Relaxed structures from a DFT study of an N vacancy near the interface of Si3N4 on the polar faces of GaN

They can include metastable forms and reference structures, such as a clean host or a free molecule. Learned potentials proposed many of the starting structures, and made any amorphous part.

A periodic cell (Ga75H21N145Si50, charge -1), relaxed in HSE06:
291
Lattice="11.4786 0 0 -0.4415 11.4701 0 -0.2932 -0.2245 23.9293" pbc="T T T"
H 7.211 10.316 0.013
N 10.155 1.228 0.444
N 0.025 6.622 0.547
N 9.182 4.401 0.685
N 6.985 1.967 0.816
N 3.835 2.711 0.829
N 0.759 3.56 0.832
N 6.128 4.982 0.757
N 2.151 8.856 0.836
N 10.525 9.632 0.787
N 4.303 11.08 0.765
N 1.673 0.43 0.857
N 3.044 5.776 0.884
N 8.294 7.357 0.923
N 5.25 8.077 0.893
N 7.403 10.403 0.999
Ga 8.731 2.499 1.249
Ga 10.123 7.836 1.349
Ga 9.216 10.971 1.311
Ga 6.518 0.273 1.448
Ga 3.367 0.898 1.44
Ga 0.392 1.68 1.363
Ga 5.681 3.176 1.404
Ga 10.948 4.869 1.415
Ga 4.743 6.259 1.411
Ga 1.77 7.029 1.374
Ga 0.825 10.181 1.393
Ga 2.575 4.079 1.462
Ga 7.839 5.56 1.452
Ga 3.901 9.338 1.488
Ga 6.985 8.616 1.553
N 0.331 1.749 3.338
N 8.775 2.513 3.268
N 10.946 4.838 3.336
N 10.081 7.85 3.311
N 9.194 10.944 3.291
N 6.506 0.203 3.398
N 3.451 0.954 3.394
N 5.628 3.269 3.363
N 2.545 4.006 3.406
N 7.852 5.555 3.374
N 4.789 6.323 3.382
N 1.665 7.095 3.356
N 3.88 9.37 3.407
N 0.788 10.127 3.365
N 6.976 8.619 3.457
Ga 1.657 0.457 3.984
Ga 10.065 1.244 3.989
Ga 6.986 2.006 3.952
Ga 3.875 2.739 4.026
Ga 0.778 3.518 4.003
Ga 9.189 4.276 3.982
Ga 6.076 5.038 4.017
Ga 2.997 5.812 3.985
Ga -0.079 6.606 4.022
Ga 8.324 7.341 4.015
Ga 2.093 8.866 4.027
Ga 10.501 9.652 3.976
Ga 7.429 10.436 4.002
Ga 5.199 8.09 4.053
Ga 4.315 11.164 4.052
N 10.055 1.237 5.948
N 6.968 2.005 5.921
N 9.181 4.29 5.931
N 10.486 9.657 5.931
N 7.415 10.432 5.948
N 1.648 0.468 5.957
N 3.862 2.755 5.973
N 0.769 3.529 5.957
N 6.073 5.048 5.955
N 2.977 5.821 5.95
N -0.109 6.596 5.966
N 8.301 7.357 5.953
N 5.18 8.108 5.983
N 2.085 8.881 5.974
N 4.3 11.17 5.99
Ga 6.515 0.227 6.59
Ga 3.405 0.978 6.623
Ga 0.339 1.747 6.622
Ga 8.724 2.507 6.582
Ga 5.632 3.26 6.592
Ga 2.539 4.038 6.606
Ga 10.941 4.808 6.61
Ga 7.842 5.563 6.561
Ga 4.74 6.313 6.603
Ga 1.662 7.094 6.616
Ga 10.059 7.891 6.608
Ga 6.956 8.643 6.564
Ga 3.848 9.385 6.613
Ga 0.763 10.161 6.623
Ga 9.177 10.926 6.607
N 6.487 0.225 8.542
N 8.71 2.517 8.526
N 5.614 3.262 8.536
N 7.827 5.578 8.489
N 4.731 6.308 8.546
N 6.928 8.662 8.495
N 3.827 9.377 8.548
N 3.393 0.984 8.572
N 0.338 1.752 8.587
N 2.533 4.041 8.559
N 10.944 4.822 8.563
N 1.643 7.1 8.562
N 10.04 7.926 8.553
N 0.753 10.158 8.588
N 9.167 10.932 8.56
Ga 9.153 4.317 9.136
Ga 8.253 7.379 9.099
Ga 5.173 8.105 9.136
Ga 10.035 1.25 9.196
Ga 6.941 2.007 9.181
Ga 3.849 2.768 9.227
Ga 0.791 3.536 9.248
Ga 6.078 5.039 9.169
Ga 2.957 5.821 9.222
Ga -0.139 6.64 9.201
Ga 2.071 8.874 9.233
Ga 7.388 10.433 9.166
Ga 4.265 11.16 9.181
Ga 1.648 0.456 9.273
Ga 10.481 9.694 9.302
N 8.195 7.417 10.988
N 10.011 1.277 11.128
N 6.938 2.002 11.133
N 9.145 4.359 11.053
N 6.092 5.014 11.113
N -0.202 6.707 11.138
N 5.165 8.077 11.063
N 7.367 10.46 11.11
N 4.22 11.111 11.117
N 1.642 0.432 11.231
N 3.846 2.772 11.172
N 0.796 3.556 11.232
N 2.941 5.837 11.169
N 2.07 8.844 11.188
N 10.475 9.773 11.333
Ga 6.411 0.221 11.7
Ga 8.716 2.586 11.716
Ga 10.909 4.887 11.652
Ga 7.831 5.67 11.72
Ga 4.751 6.287 11.713
Ga 6.913 8.662 11.673
Ga 0.303 1.734 11.837
Ga 5.616 3.244 11.798
Ga 3.856 9.299 11.752
Ga 3.407 0.974 11.872
Ga 2.579 4.075 11.948
Ga 1.573 7.072 11.851
Ga 9.859 7.997 11.855
Ga 9.056 11.048 11.88
Ga 0.857 10.12 12.004
H 3.496 1.036 13.431
H 0.189 1.531 13.38
N 6.155 0.069 13.561
N 8.882 2.904 13.571
N 10.867 5.045 13.593
N 8.295 5.888 13.574
N 5.096 6.185 13.6
N 6.705 8.812 13.572
N 5.584 3.186 13.82
N 2.99 4.335 13.822
N 1.359 7.074 13.785
N 3.942 8.685 13.757
N 8.891 -0.124 13.901
H 0.049 4.343 13.941
N 1.487 9.761 13.965
H 6.563 3.383 14.052
Si 9.176 4.527 14.073
Si 9.109 7.4 14.07
H 4.087 9.632 14.135
Si 5.459 7.74 14.189
Si 6.857 10.451 14.221
Si 4.621 4.689 14.347
Si -0.196 6.631 14.414
H 0.539 2.579 14.532
Si 2.322 8.298 14.511
H 9.205 10.903 14.454
Si 5.804 1.295 14.718
Si 8.701 1.635 14.761
N 0.625 3.334 15.214
Si 2.241 3.889 15.293
Si 0.91 10.579 15.273
N 1.546 0.778 15.523
N 7.222 1.652 15.505
N 9.269 4.338 15.744
N 8.675 7.964 15.749
N 10.695 10.61 15.709
N 3.423 2.715 15.848
N 4.701 0.426 15.913
N 10.101 1.795 15.863
N 5.77 7.649 15.886
N 6.632 10.164 15.895
N 4.755 4.817 16.089
Si 10.636 3.411 16.166
N -0.268 6.699 16.151
N 2.849 8.016 16.186
Si -0.099 0.78 16.271
Si 3.067 1.153 16.276
H 9.141 5.136 16.347
Si 7.154 8.579 16.379
N 2.005 5.204 16.453
Si 9.902 7.563 16.919
Si 4.447 7.917 16.896
N 1.342 10.013 16.908
Si 5.347 10.851 16.887
H 6.463 2.054 17.048
Si 4.594 3.311 16.978
Si 3.515 5.371 17.212
Si 0.564 5.651 17.25
Si -0.307 10.188 17.325
N 4.308 9.555 17.527
N 11.087 4.139 17.64
Si 2.571 9.143 17.602
N 5.725 2.323 17.737
H 6.839 6.031 17.839
N 2.631 1.342 17.925
N -0.112 0.305 18.012
N 10.403 8.88 17.976
N 9.425 6.424 18.099
N 4.134 6.68 18.101
N 7.18 8.735 18.117
N 6.903 0.083 18.175
N 3.567 3.983 18.212
H 2.061 0.613 18.324
H 8.795 2.086 18.583
N 0.65 6.669 18.668
Si 7.957 5.969 18.795
Si 2.716 2.717 18.931
Si 7.43 10.33 18.86
Si 5.961 1.249 19.135
N 9.643 2.163 19.139
Si 10.072 3.843 19.064
N 8.375 4.404 19.339
N 2.142 8.821 19.343
Si 10.394 0.658 19.425
Si 10.585 6.473 19.399
N 9.029 10.634 19.509
Si 6.545 8.106 19.685
Si 10.164 9.268 19.659
Si 4.321 6.261 19.823
N 5.017 -0.079 19.95
N 1.332 3.018 19.958
Si 1.646 7.243 19.978
N 3.82 2.287 20.148
N 10.929 4.93 20.1
N 5.465 4.884 20.189
N 7.529 6.842 20.243
N 2.62 5.848 20.3
N 9.936 7.746 20.34
N 4.941 7.914 20.257
N 6.679 9.729 20.293
N 6.421 2.454 20.373
Si 7.132 4.021 20.435
N 2.172 0.301 20.503
Si 1.144 4.637 20.613
N 0.016 9.865 20.623
Si 1.757 10.046 20.576
Si 3.807 0.72 20.791
Si 4.923 3.343 20.756
Si 4.823 9.727 20.781
Si 1.164 1.588 21.042
N 11.021 0.925 21.139
H -0.341 10.681 21.131
Si 8.713 7.352 21.469
H 0.196 8.212 21.534
N 0.734 7.348 21.59
N 3.18 9.869 21.662
Si 7.294 10.07 21.897
N 8.398 0.258 22.136
N 7.38 4.287 22.176
N 0.79 4.813 22.326
N 8.223 8.722 22.322
H 7.586 0.807 22.433
N 4.539 3.618 22.415
N 9.56 6.009 22.369
N 5.566 10.139 22.386
N 4.096 0.923 22.472
Si 9.826 1.245 22.496
N 1.69 2.289 22.535
N 10.132 3.018 22.526
H 5.508 6.11 22.559
Si -0.152 6.218 22.652
Si 8.981 4.382 22.839
Si 5.8 4.711 22.931
Si 4.081 10.813 22.941
Si 3.442 2.393 23.033
Si 0.39 3.335 23.038
H 1.908 8.626 23.745
H 10.158 9.388 23.698
H 7.954 7.295 23.843
H 4.995 7.905 23.804

A periodic cell (Ga75H21N145Si50, charge -2, net moment 1 μB), relaxed in HSE06:
291
Lattice="11.4786 0 0 -0.4415 11.4701 0 -0.2932 -0.2245 23.9293" pbc="T T T"
H 7.208 10.312 0.01
N 10.16 1.223 0.429
N 0.029 6.623 0.535
N 9.18 4.401 0.676
N 1.674 0.428 0.849
N 6.982 1.965 0.803
N 3.832 2.711 0.825
N 0.758 3.559 0.826
N 6.128 4.979 0.755
N 2.15 8.855 0.834
N 10.524 9.63 0.784
N 4.302 11.078 0.761
N 3.045 5.775 0.876
N 8.292 7.358 0.917
N 5.249 8.075 0.89
N 7.401 10.402 0.996
Ga 8.729 2.494 1.251
Ga 10.124 7.834 1.35
Ga 9.216 10.972 1.313
Ga 3.365 0.897 1.442
Ga 0.389 1.676 1.361
Ga 5.681 3.172 1.407
Ga 10.945 4.869 1.415
Ga 4.742 6.257 1.415
Ga 1.77 7.027 1.374
Ga 0.822 10.181 1.395
Ga 6.519 0.274 1.451
Ga 2.573 4.08 1.463
Ga 7.842 5.561 1.453
Ga 3.9 9.336 1.489
Ga 6.983 8.615 1.555
N 0.33 1.747 3.335
N 8.769 2.514 3.268
N 10.944 4.836 3.336
N 10.08 7.85 3.31
N 9.192 10.944 3.291
N 6.504 0.203 3.399
N 3.449 0.953 3.395
N 5.625 3.268 3.363
N 2.543 4.006 3.405
N 7.85 5.557 3.373
N 4.787 6.321 3.383
N 1.664 7.093 3.354
N 3.878 9.369 3.407
N 0.786 10.127 3.365
N 6.972 8.62 3.458
Ga 1.655 0.456 3.988
Ga 10.062 1.245 3.988
Ga 6.986 2.006 3.96
Ga 3.873 2.739 4.028
Ga 0.774 3.515 4.006
Ga 9.187 4.275 3.986
Ga 6.076 5.036 4.019
Ga 2.994 5.811 3.989
Ga -0.082 6.604 4.021
Ga 8.323 7.342 4.018
Ga 2.091 8.864 4.029
Ga 10.498 9.652 3.979
Ga 7.429 10.436 4.006
Ga 5.197 8.089 4.056
Ga 4.314 11.163 4.054
N 6.965 2.003 5.929
N 9.18 4.29 5.938
N 10.486 9.656 5.937
N 1.648 0.467 5.961
N 10.054 1.236 5.95
N 3.861 2.754 5.977
N 0.77 3.527 5.962
N 6.071 5.047 5.959
N 2.977 5.819 5.955
N -0.109 6.595 5.968
N 8.298 7.356 5.958
N 5.179 8.107 5.987
N 2.085 8.88 5.977
N 7.412 10.431 5.955
N 4.299 11.169 5.994
Ga 6.514 0.226 6.595
Ga 3.404 0.978 6.625
Ga 0.338 1.745 6.625
Ga 8.723 2.506 6.583
Ga 5.63 3.26 6.596
Ga 2.538 4.036 6.61
Ga 10.94 4.807 6.612
Ga 7.841 5.562 6.565
Ga 4.739 6.312 6.606
Ga 1.661 7.093 6.617
Ga 10.058 7.889 6.609
Ga 6.955 8.643 6.567
Ga 3.847 9.384 6.615
Ga 0.762 10.161 6.626
Ga 9.176 10.926 6.609
N 8.708 2.517 8.533
N 5.611 3.263 8.544
N 7.824 5.578 8.497
N 6.925 8.662 8.503
N 6.484 0.224 8.551
N 3.391 0.984 8.579
N 0.337 1.753 8.594
N 2.532 4.041 8.567
N 10.943 4.823 8.571
N 4.729 6.308 8.553
N 1.641 7.1 8.568
N 10.037 7.926 8.558
N 3.826 9.377 8.555
N 0.753 10.159 8.596
N 9.165 10.932 8.566
Ga 9.151 4.317 9.137
Ga 8.252 7.379 9.101
Ga 5.171 8.105 9.137
Ga 10.034 1.251 9.197
Ga 6.94 2.007 9.182
Ga 3.847 2.767 9.23
Ga 0.79 3.536 9.25
Ga 6.076 5.039 9.171
Ga 2.955 5.821 9.223
Ga -0.141 6.641 9.202
Ga 2.069 8.874 9.233
Ga 7.387 10.434 9.168
Ga 4.263 11.161 9.184
Ga 1.646 0.457 9.276
Ga 10.48 9.693 9.301
N 8.194 7.416 10.993
N 10.01 1.278 11.133
N 6.937 2.002 11.139
N 9.144 4.36 11.058
N 6.091 5.013 11.12
N -0.203 6.708 11.144
N 5.165 8.077 11.069
N 7.367 10.46 11.116
N 4.219 11.111 11.124
N 1.643 0.433 11.239
N 3.845 2.771 11.179
N 0.797 3.556 11.24
N 2.941 5.838 11.175
N 2.07 8.843 11.194
N 10.475 9.774 11.341
Ga 10.909 4.888 11.65
Ga 6.411 0.221 11.699
Ga 8.715 2.586 11.717
Ga 7.83 5.67 11.722
Ga 4.751 6.287 11.713
Ga 6.913 8.662 11.674
Ga 0.302 1.735 11.84
Ga 5.615 3.243 11.798
Ga 3.854 9.299 11.751
Ga 3.407 0.975 11.877
Ga 2.579 4.076 11.948
Ga 1.573 7.072 11.851
Ga 9.859 7.998 11.853
Ga 9.058 11.047 11.879
Ga 0.855 10.12 12.002
H 3.502 1.04 13.438
H 0.183 1.538 13.385
N 6.157 0.072 13.564
N 8.881 2.904 13.574
N 10.866 5.046 13.596
N 8.294 5.888 13.579
N 5.098 6.185 13.604
N 6.705 8.813 13.576
N 5.585 3.184 13.826
N 2.993 4.337 13.825
N 1.361 7.072 13.789
N 3.943 8.682 13.763
N 8.889 -0.12 13.909
H 0.049 4.346 13.939
N 1.494 9.757 13.971
H 6.565 3.384 14.053
Si 9.176 4.527 14.074
Si 9.108 7.402 14.067
H 4.087 9.63 14.137
Si 5.46 7.74 14.19
Si 6.857 10.453 14.222
Si 4.623 4.689 14.348
Si -0.197 6.633 14.412
H 0.541 2.582 14.528
Si 2.324 8.296 14.514
H 9.204 10.905 14.458
Si 5.805 1.3 14.717
Si 8.7 1.634 14.761
N 0.627 3.333 15.214
Si 2.243 3.89 15.293
Si 0.915 10.578 15.273
N 1.55 0.778 15.521
N 7.222 1.654 15.509
N 9.27 4.337 15.746
N 8.676 7.965 15.75
N 10.7 10.608 15.706
N 3.423 2.716 15.849
N 4.702 0.428 15.914
N 10.103 1.794 15.861
N 5.772 7.649 15.888
N 6.632 10.165 15.896
N 4.757 4.818 16.09
N -0.267 6.7 16.15
Si 10.637 3.411 16.164
N 2.849 8.014 16.191
Si -0.096 0.78 16.266
Si 3.069 1.153 16.273
H 9.149 5.137 16.347
Si 7.155 8.58 16.378
N 2.006 5.204 16.453
Si 9.903 7.564 16.918
Si 4.449 7.918 16.898
N 1.345 10.015 16.911
Si 5.349 10.853 16.886
H 6.464 2.056 17.046
Si 4.595 3.312 16.977
Si 3.517 5.372 17.212
Si 0.564 5.652 17.248
Si -0.305 10.189 17.323
N 4.309 9.556 17.526
N 11.089 4.14 17.637
Si 2.572 9.142 17.603
N 5.726 2.325 17.735
H 6.843 6.032 17.833
N 2.632 1.342 17.922
N -0.11 0.307 18.006
N 10.405 8.881 17.973
N 9.427 6.424 18.098
N 4.137 6.68 18.1
N 7.182 8.736 18.115
N 6.904 0.085 18.173
N 3.567 3.984 18.21
H 2.063 0.614 18.324
H 8.794 2.088 18.572
N 0.651 6.671 18.664
Si 7.959 5.97 18.792
Si 2.719 2.717 18.928
Si 7.43 10.332 18.858
Si 5.96 1.251 19.134
N 9.643 2.165 19.126
Si 10.072 3.844 19.059
N 8.376 4.404 19.334
N 2.144 8.82 19.34
Si 10.396 0.662 19.419
Si 10.588 6.474 19.398
N 9.031 10.637 19.501
Si 6.547 8.108 19.685
Si 10.164 9.27 19.656
Si 4.324 6.261 19.822
N 5.017 -0.078 19.944
N 1.336 3.019 19.951
Si 1.648 7.243 19.975
N 3.827 2.284 20.14
N 10.931 4.93 20.094
N 5.466 4.883 20.182
N 7.53 6.842 20.238
N 2.623 5.848 20.295
N 9.935 7.748 20.334
N 4.943 7.914 20.255
N 6.68 9.731 20.289
N 6.424 2.455 20.369
Si 7.133 4.023 20.434
N 2.174 0.301 20.496
Si 1.145 4.635 20.611
N 0.017 9.867 20.616
Si 1.759 10.047 20.572
Si 3.808 0.719 20.788
Si 4.925 3.342 20.754
Si 4.824 9.73 20.779
Si 1.164 1.588 21.035
N 11.023 0.927 21.123
H -0.339 10.686 21.122
Si 8.715 7.352 21.467
H 0.199 8.21 21.527
N 0.736 7.345 21.578
N 3.181 9.87 21.655
Si 7.294 10.074 21.895
N 8.399 0.26 22.124
N 7.38 4.289 22.17
N 0.79 4.811 22.319
N 8.222 8.724 22.312
H 7.591 0.808 22.435
N 4.538 3.617 22.41
N 9.561 6.008 22.358
N 5.565 10.141 22.379
N 4.096 0.923 22.467
Si 9.833 1.24 22.497
N 1.692 2.29 22.525
N 10.133 3.018 22.515
H 5.506 6.104 22.551
Si -0.15 6.218 22.651
Si 8.981 4.381 22.836
Si 5.8 4.708 22.934
Si 4.08 10.814 22.942
Si 3.441 2.392 23.033
Si 0.388 3.333 23.035
H 1.907 8.626 23.743
H 10.162 9.39 23.694
H 7.95 7.294 23.838
H 4.993 7.901 23.802

A periodic cell (Ga75H21N146Si50), relaxed in r2SCAN:
292
Lattice="11.4786 0 0 -0.4415 11.4701 0 -0.2932 -0.2245 23.9293" pbc="T T T"
H 7.219 10.312 0.029
N 10.153 1.231 0.446
N 0.029 6.628 0.543
N 9.177 4.403 0.687
N 1.677 0.434 0.842
N 6.984 1.967 0.8
N 3.831 2.715 0.837
N 0.756 3.566 0.834
N 6.126 4.982 0.762
N 2.159 8.859 0.832
N 10.531 9.636 0.784
N 4.294 11.093 0.787
N 3.05 5.779 0.865
N 8.297 7.356 0.928
N 5.257 8.081 0.894
N 7.407 10.407 1.016
Ga 8.73 2.5 1.251
Ga 10.128 7.839 1.346
Ga 9.223 10.974 1.316
Ga 0.394 1.681 1.359
Ga 5.683 3.174 1.407
Ga 10.944 4.875 1.418
Ga 4.746 6.263 1.411
Ga 1.777 7.031 1.366
Ga 0.833 10.185 1.386
Ga 6.519 0.277 1.452
Ga 3.364 0.904 1.455
Ga 2.576 4.087 1.462
Ga 7.839 5.561 1.458
Ga 3.909 9.339 1.494
Ga 6.991 8.616 1.56
N 0.346 1.747 3.337
N 8.786 2.51 3.27
N 10.958 4.837 3.339
N 10.097 7.85 3.31
N 9.21 10.942 3.297
N 6.522 0.202 3.405
N 3.463 0.953 3.405
N 5.644 3.267 3.368
N 2.56 4.007 3.406
N 7.866 5.554 3.38
N 4.806 6.322 3.384
N 1.683 7.094 3.352
N 3.9 9.368 3.413
N 0.805 10.127 3.361
N 6.993 8.617 3.465
Ga 1.671 0.456 3.986
Ga 10.081 1.243 3.989
Ga 7.002 2.004 3.958
Ga 3.891 2.74 4.027
Ga 0.793 3.515 3.997
Ga 9.201 4.273 3.982
Ga 6.093 5.035 4.02
Ga 3.015 5.811 3.982
Ga -0.062 6.606 4.016
Ga 8.342 7.339 4.016
Ga 2.112 8.866 4.021
Ga 10.52 9.65 3.973
Ga 7.446 10.433 4.006
Ga 5.219 8.088 4.058
Ga 4.332 11.162 4.055
N 6.995 1.998 5.929
N 9.203 4.284 5.935
N 3.011 5.813 5.948
N 10.516 9.653 5.934
N 1.674 0.465 5.959
N 10.08 1.234 5.953
N 3.89 2.751 5.977
N 0.797 3.52 5.953
N 6.104 5.042 5.964
N -0.078 6.589 5.965
N 8.332 7.352 5.96
N 5.215 8.104 5.994
N 2.12 8.882 5.97
N 7.442 10.422 5.96
N 4.33 11.167 5.998
Ga 6.546 0.22 6.593
Ga 3.433 0.974 6.619
Ga 0.366 1.741 6.622
Ga 8.751 2.502 6.587
Ga 5.66 3.253 6.592
Ga 2.564 4.031 6.601
Ga 10.967 4.795 6.595
Ga 7.873 5.561 6.567
Ga 4.772 6.308 6.6
Ga 1.701 7.092 6.594
Ga 10.091 7.885 6.602
Ga 6.993 8.633 6.576
Ga 3.882 9.38 6.612
Ga 0.797 10.158 6.615
Ga 9.207 10.922 6.604
N 8.744 2.51 8.54
N 5.651 3.25 8.542
N 10.976 4.799 8.55
N 7.867 5.579 8.508
N 4.775 6.303 8.55
N 1.704 7.097 8.537
N 6.985 8.639 8.526
N 6.532 0.211 8.553
N 3.431 0.976 8.572
N 0.373 1.741 8.594
N 2.563 4.029 8.559
N 10.094 7.913 8.556
N 3.879 9.368 8.556
N 0.803 10.154 8.584
N 9.207 10.924 8.564
Ga 9.189 4.31 9.139
Ga -0.067 6.608 9.141
Ga 8.323 7.366 9.122
Ga 5.219 8.095 9.138
Ga 10.072 1.243 9.199
Ga 6.977 1.995 9.19
Ga 3.882 2.758 9.22
Ga 0.821 3.524 9.247
Ga 6.113 5.027 9.16
Ga 3 5.808 9.2
Ga 2.119 8.869 9.22
Ga 7.433 10.422 9.168
Ga 4.306 11.157 9.176
Ga 1.69 0.451 9.273
Ga 10.534 9.693 9.279
N 10.045 1.261 11.139
N 9.175 4.356 11.067
N 6.125 5.002 11.108
N 2.997 5.815 11.146
N -0.074 6.644 11.063
N 8.329 7.399 11.056
N 5.24 8.067 11.092
N 7.421 10.427 11.133
N 4.271 11.112 11.113
N 1.69 0.43 11.239
N 6.975 1.98 11.153
N 3.877 2.762 11.166
N 0.815 3.54 11.247
N 2.134 8.841 11.181
N 10.542 9.752 11.308
Ga 6.993 8.63 11.636
Ga 6.462 0.193 11.707
Ga 8.753 2.575 11.726
Ga 10.943 4.873 11.663
Ga 7.848 5.638 11.716
Ga 4.786 6.265 11.705
Ga 10.093 7.914 11.733
Ga 3.914 9.309 11.742
Ga 5.643 3.228 11.798
Ga 1.665 7.056 11.818
Ga 3.454 0.972 11.872
Ga 0.339 1.717 11.851
Ga 2.6 4.058 11.931
Ga 9.126 11.017 11.872
Ga 0.915 10.118 12.006
H 3.601 1.023 13.428
H 0.202 1.502 13.384
N 6.199 -0.078 13.565
N 8.888 2.94 13.577
N 10.741 5.212 13.585
N 8.047 5.868 13.646
N 5.044 6.154 13.603
N 10.016 7.863 13.64
N 1.392 7.112 13.741
N 7.003 8.58 13.658
N 5.57 3.159 13.812
N 2.967 4.317 13.797
N 4.035 8.712 13.757
N 8.513 11.329 13.915
H -0.078 4.535 14.01
N 1.542 9.8 13.96
H 6.543 3.356 14.071
Si 9.082 4.586 14.091
H 4.185 9.656 14.145
Si 8.442 7.482 14.179
Si 5.445 7.659 14.229
Si 4.589 4.647 14.346
Si -0.225 6.83 14.271
Si 6.973 10.445 14.295
H 0.441 2.658 14.428
Si 2.353 8.328 14.492
H 9.299 10.92 14.47
Si 5.788 1.207 14.69
Si 8.706 1.654 14.755
N 0.543 3.404 15.121
Si 2.178 3.899 15.252
Si 0.884 10.591 15.255
N 1.509 0.796 15.503
N 7.21 1.592 15.458
N 9.195 4.353 15.75
N 10.663 10.623 15.684
N 3.36 2.725 15.836
N 4.668 0.406 15.888
N 10.077 1.813 15.867
N 5.697 7.627 15.92
N 8.474 7.872 15.878
N 6.599 10.121 15.921
N -0.387 6.783 16.019
Si 10.59 3.44 16.139
N 4.717 4.818 16.082
N 2.801 8.032 16.171
Si -0.127 0.793 16.269
Si 3.027 1.16 16.258
H 9.07 5.134 16.379
N 1.952 5.241 16.394
Si 7.036 8.551 16.51
Si 9.821 7.58 16.918
Si 4.366 7.909 16.914
N 1.292 10.021 16.898
Si 5.3 10.848 16.901
H 6.421 2.063 17.048
Si 4.542 3.315 16.967
Si 3.45 5.369 17.198
Si 0.498 5.724 17.151
Si -0.361 10.193 17.306
N 4.261 9.558 17.532
N 11.059 4.182 17.592
Si 2.517 9.167 17.608
N 5.677 2.324 17.724
N 2.612 1.323 17.917
H 6.806 6.041 17.851
N -0.154 0.308 18.002
N 10.315 8.906 17.954
N 9.392 6.426 18.094
N 4.063 6.675 18.102
N 6.86 0.083 18.177
N 3.496 3.98 18.189
N 7.096 8.736 18.196
H 2.066 0.581 18.326
H 8.765 2.109 18.579
N 0.601 6.724 18.588
Si 7.923 5.977 18.806
Si 2.673 2.707 18.924
Si 7.375 10.341 18.905
Si 10.055 3.863 19.037
Si 5.916 1.252 19.14
N 9.628 2.184 19.115
N 8.351 4.409 19.332
N 2.105 8.836 19.339
Si 10.357 0.671 19.419
Si 10.565 6.49 19.378
N 8.982 10.652 19.518
Si 10.115 9.281 19.658
Si 4.274 6.253 19.827
Si 6.499 8.102 19.757
Si 1.605 7.249 19.939
N 4.977 -0.083 19.958
N 1.293 3.006 19.952
N 3.799 2.289 20.13
N 10.923 4.95 20.068
N 5.427 4.883 20.166
N 2.562 5.839 20.269
N 7.5 6.837 20.268
N 9.9 7.753 20.324
N 4.888 7.902 20.286
N 6.637 9.736 20.339
N 6.396 2.451 20.369
Si 7.115 4.012 20.435
N 2.141 0.303 20.509
Si 1.121 4.631 20.604
N -0.028 9.873 20.616
Si 1.718 10.049 20.591
Si 3.774 0.728 20.797
Si 4.893 3.349 20.753
Si 4.777 9.727 20.814
Si 1.128 1.585 21.048
N 10.984 0.928 21.134
H -0.386 10.691 21.126
Si 8.699 7.356 21.482
H 0.17 8.219 21.525
N 0.706 7.352 21.562
N 3.135 9.862 21.687
Si 7.259 10.08 21.935
N 8.361 0.272 22.154
N 7.362 4.285 22.174
N 0.771 4.815 22.316
N 8.207 8.731 22.332
N 4.516 3.626 22.413
N 9.549 6.012 22.367
N 5.526 10.134 22.42
H 7.558 0.816 22.494
N 4.073 0.929 22.476
Si 9.8 1.25 22.5
N 1.67 2.29 22.534
N 10.116 3.024 22.522
H 5.497 6.112 22.559
Si -0.16 6.225 22.649
Si 8.966 4.385 22.838
Si 5.785 4.714 22.939
Si 3.424 2.398 23.043
Si 0.376 3.341 23.041
Si 4.045 10.82 22.966
H 1.925 8.632 23.739
H 10.165 9.396 23.692
H 7.948 7.292 23.847
H 5.003 7.914 23.804
